Relaxed structures from a DFT study of bis(N,N'-diisopropylacetamidinato)cobalt adsorbed on bare Cu(111)

They can include metastable forms and reference structures, such as a clean host or a free molecule. Learned potentials proposed many of the starting structures, and made any amorphous part.

A slab (C16CoCu108H34N4, net moment 2.5 μB), relaxed in vdW-DF2 with the first 54 atoms held:
163
Lattice="13.7917 0 0 -6.8958 11.9439 0 0 0 31.629" pbc="T T F"
Cu 3.065 0 5.271
Cu 7.662 0 5.271
Cu 12.259 0 5.271
Cu 0.766 1.327 5.271
Cu 5.363 1.327 5.271
Cu 9.961 1.327 5.271
Cu -1.533 2.655 5.271
Cu 3.065 2.655 5.271
Cu 7.662 2.655 5.271
Cu 0.767 3.981 5.271
Cu 5.363 3.981 5.271
Cu 9.961 3.981 5.271
Cu -1.533 5.308 5.271
Cu 3.065 5.308 5.271
Cu 7.662 5.308 5.271
Cu -3.831 6.636 5.271
Cu 0.766 6.636 5.271
Cu 5.363 6.636 5.271
Cu -1.533 7.963 5.271
Cu 3.065 7.963 5.271
Cu 7.662 7.963 5.271
Cu -3.831 9.289 5.271
Cu 0.767 9.289 5.271
Cu 5.363 9.289 5.271
Cu -6.13 10.617 5.271
Cu -1.533 10.617 5.271
Cu 3.065 10.617 5.271
Cu 1.533 0 7.439
Cu 6.13 0 7.439
Cu 10.726 0 7.439
Cu -0.766 1.327 7.439
Cu 3.831 1.327 7.439
Cu 8.428 1.327 7.439
Cu 1.533 2.655 7.439
Cu 6.13 2.655 7.439
Cu 10.726 2.655 7.439
Cu -0.766 3.981 7.439
Cu 3.831 3.981 7.439
Cu 8.428 3.981 7.439
Cu -3.065 5.308 7.439
Cu 1.533 5.308 7.439
Cu 6.13 5.308 7.439
Cu -0.767 6.636 7.439
Cu 3.831 6.636 7.439
Cu 8.428 6.636 7.439
Cu -3.065 7.963 7.439
Cu 1.533 7.963 7.439
Cu 6.13 7.963 7.439
Cu -5.363 9.289 7.439
Cu -0.767 9.289 7.439
Cu 3.831 9.289 7.439
Cu -3.065 10.617 7.439
Cu 1.533 10.617 7.439
Cu 6.13 10.617 7.439
Cu 2.284 1.298 9.617
Cu 6.878 1.3 9.578
Cu 11.477 1.3 9.575
Cu 0 2.625 9.615
Cu 4.555 2.625 9.601
Cu 9.18 2.63 9.578
Cu 2.275 3.943 9.62
Cu 6.881 3.956 9.578
Cu 11.479 3.96 9.579
Cu -0.005 5.258 9.613
Cu 4.575 5.283 9.578
Cu 9.181 5.288 9.58
Cu -2.314 6.613 9.584
Cu 2.278 6.606 9.586
Cu 6.88 6.612 9.582
Cu -0.019 7.932 9.586
Cu 4.574 7.936 9.576
Cu 9.177 7.939 9.586
Cu -2.316 9.258 9.582
Cu 2.276 9.258 9.585
Cu 6.883 9.268 9.582
Cu -4.608 10.604 9.609
Cu -0.02 10.588 9.584
Cu 4.58 10.586 9.576
Cu -2.331 11.914 9.601
Cu 2.281 11.914 9.578
Cu 6.895 11.936 9.606
Cu 5.355 1.286 11.703
Cu 9.922 1.281 11.729
Cu 7.645 2.618 11.731
Cu 12.213 2.613 11.696
Cu 5.341 3.947 11.704
Cu 9.925 3.949 11.734
Cu -1.563 5.279 11.734
Cu 3.046 5.28 11.736
Cu 7.642 5.275 11.732
Cu 0.737 6.597 11.739
Cu 5.341 6.609 11.724
Cu -3.852 9.246 11.742
Cu 5.335 9.237 11.725
Cu -1.556 10.562 11.736
Cu 3.032 10.569 11.731
Cu 7.63 10.565 11.738
Cu 0.746 11.894 11.735
Cu 5.332 11.9 11.704
Cu 0.752 1.282 11.836
Cu 3.027 2.616 11.835
Cu 9.935 6.599 11.753
Cu -1.559 7.921 11.755
Cu 3.037 7.922 11.752
Cu 7.64 7.923 11.751
Cu 0.739 9.245 11.753
Cu -3.853 11.908 11.836
Cu 0.736 3.936 11.863
H 5.374 1.007 14.015
H -1.639 2.952 13.987
Co 1.866 2.005 14.206
H 5.539 4.714 14.166
H 5.094 11.241 14.165
H 0.268 6.143 14.723
H 4.669 2.421 14.831
H -3.427 9.831 14.766
N 2.754 0.457 14.919
H 12.87 1.578 14.86
N 0.97 3.569 14.881
H 3.821 6.442 14.891
H 6.811 9.519 14.907
C 5.076 1.423 14.983
C -1.34 2.576 14.972
N 3.08 4.463 15.191
C 1.797 4.669 15.169
C 5.468 5.092 15.188
H 1.821 6.843 15.178
H -4.983 9.125 15.205
C 5.157 10.862 15.189
C -4.966 11.299 15.202
N -6.25 11.5 15.216
H 6.169 5.926 15.289
H 4.457 10.027 15.282
C 1.127 6.03 15.386
C -4.293 9.939 15.422
C 4.034 5.554 15.508
C 6.589 10.405 15.522
H 5.979 1.505 15.595
H 11.545 2.508 15.581
C -0.332 3.526 15.625
H -0.777 4.525 15.632
C 4.052 0.51 15.665
H -2.41 11.45 15.71
H 5.778 4.292 15.866
H 4.837 11.661 15.863
H 0.774 6.147 16.415
H -3.949 9.821 16.454
C 3.958 5.957 17.003
C 6.653 10.002 17.017
C 3.784 0.986 17.118
H 3.405 2.012 17.109
H 0.322 2.077 17.119
C -0.066 3.099 17.094
H 4.724 6.704 17.23
H 5.889 9.25 17.237
H 2.988 6.375 17.273
H 7.622 9.589 17.297
H 3.043 0.352 17.611
H 0.666 3.756 17.571
H 4.138 5.079 17.63
H 6.461 10.879 17.643
H 4.706 0.958 17.705
H -0.992 3.138 17.674

The free adsorbate (C16CoH34N4, net moment 3 μB), relaxed in rev-vdW-DF2:
55
C16CoH34N4
Co -0.024 0.015 0.043
C -3.231 1.529 0.737
C -2.396 2.226 -0.337
C -3.01 2.023 -1.729
N -1.046 1.704 -0.284
C 0.048 2.327 -0.731
C 0.108 3.741 -1.242
N 1.098 1.505 -0.67
C 2.464 1.883 -0.969
C 3.185 0.687 -1.593
C 3.184 2.354 0.302
H -3.242 0.443 0.555
H -4.268 1.896 0.73
H -2.802 1.7 1.734
H -2.395 3.313 -0.113
H -4.041 2.405 -1.769
H -2.419 2.538 -2.501
H -3.024 0.95 -1.974
H 0.337 3.747 -2.319
H -0.841 4.268 -1.092
H 0.905 4.305 -0.737
H 2.476 2.713 -1.704
H 4.233 0.93 -1.819
H 3.165 -0.165 -0.895
H 2.686 0.374 -2.521
H 3.192 1.541 1.045
H 4.225 2.642 0.088
H 2.671 3.216 0.752
C 0.128 -0.005 3.656
C 0.529 -1.314 2.976
C 2.038 -1.56 3.106
N 0.132 -1.254 1.584
C -0.092 -2.305 0.792
C -0.114 -3.746 1.228
N -0.289 -1.897 -0.463
C -0.67 -2.759 -1.565
C -2.198 -2.82 -1.698
C -0.032 -2.232 -2.85
H 0.414 -0.007 4.717
H 0.626 0.842 3.16
H -0.958 0.153 3.582
H -0.003 -2.14 3.49
H 2.327 -2.509 2.631
H 2.59 -0.749 2.605
H 2.347 -1.593 4.162
H -1.037 -4.241 0.893
H 0.73 -4.292 0.779
H -0.042 -3.842 2.317
H -0.294 -3.787 -1.389
H -2.5 -3.47 -2.533
H -2.594 -1.809 -1.88
H -2.662 -3.201 -0.776
H -0.366 -1.199 -3.035
H 1.064 -2.221 -2.763
H -0.312 -2.851 -3.715

The free adsorbate (C16CoH34N4, net moment 3 μB), relaxed in vdW-DF2:
55
C16CoH34N4
Co -0.029 0.018 0.047
C -3.236 1.669 0.808
C -2.417 2.304 -0.334
C -3.074 2.031 -1.709
N -1.054 1.768 -0.289
C 0.048 2.38 -0.747
C 0.115 3.808 -1.265
N 1.102 1.553 -0.697
C 2.483 1.926 -1.018
C 3.176 0.735 -1.711
C 3.245 2.342 0.264
H -3.271 0.583 0.687
H -4.26 2.051 0.81
H -2.779 1.887 1.775
H -2.403 3.391 -0.17
H -4.097 2.416 -1.74
H -2.504 2.502 -2.514
H -3.101 0.954 -1.899
H 0.367 3.812 -2.328
H -0.83 4.33 -1.136
H 0.893 4.369 -0.743
H 2.493 2.776 -1.715
H 4.212 0.977 -1.959
H 3.172 -0.137 -1.051
H 2.65 0.465 -2.629
H 3.254 1.511 0.975
H 4.278 2.617 0.035
H 2.76 3.193 0.747
C 0.031 -0.079 3.728
C 0.506 -1.367 3.027
C 2.036 -1.549 3.173
N 0.119 -1.304 1.615
C -0.091 -2.355 0.809
C -0.108 -3.812 1.243
N -0.281 -1.95 -0.455
C -0.643 -2.823 -1.575
C -2.18 -2.865 -1.758
C 0.051 -2.312 -2.854
H 0.296 -0.094 4.788
H 0.496 0.795 3.265
H -1.052 0.028 3.64
H 0.011 -2.218 3.518
H 2.367 -2.474 2.695
H 2.556 -0.715 2.693
H 2.329 -1.581 4.226
H -1.03 -4.299 0.92
H 0.725 -4.351 0.784
H -0.025 -3.914 2.322
H -0.291 -3.847 -1.385
H -2.459 -3.511 -2.595
H -2.556 -1.858 -1.955
H -2.671 -3.239 -0.856
H -0.264 -1.287 -3.067
H 1.136 -2.312 -2.728
H -0.202 -2.939 -3.712
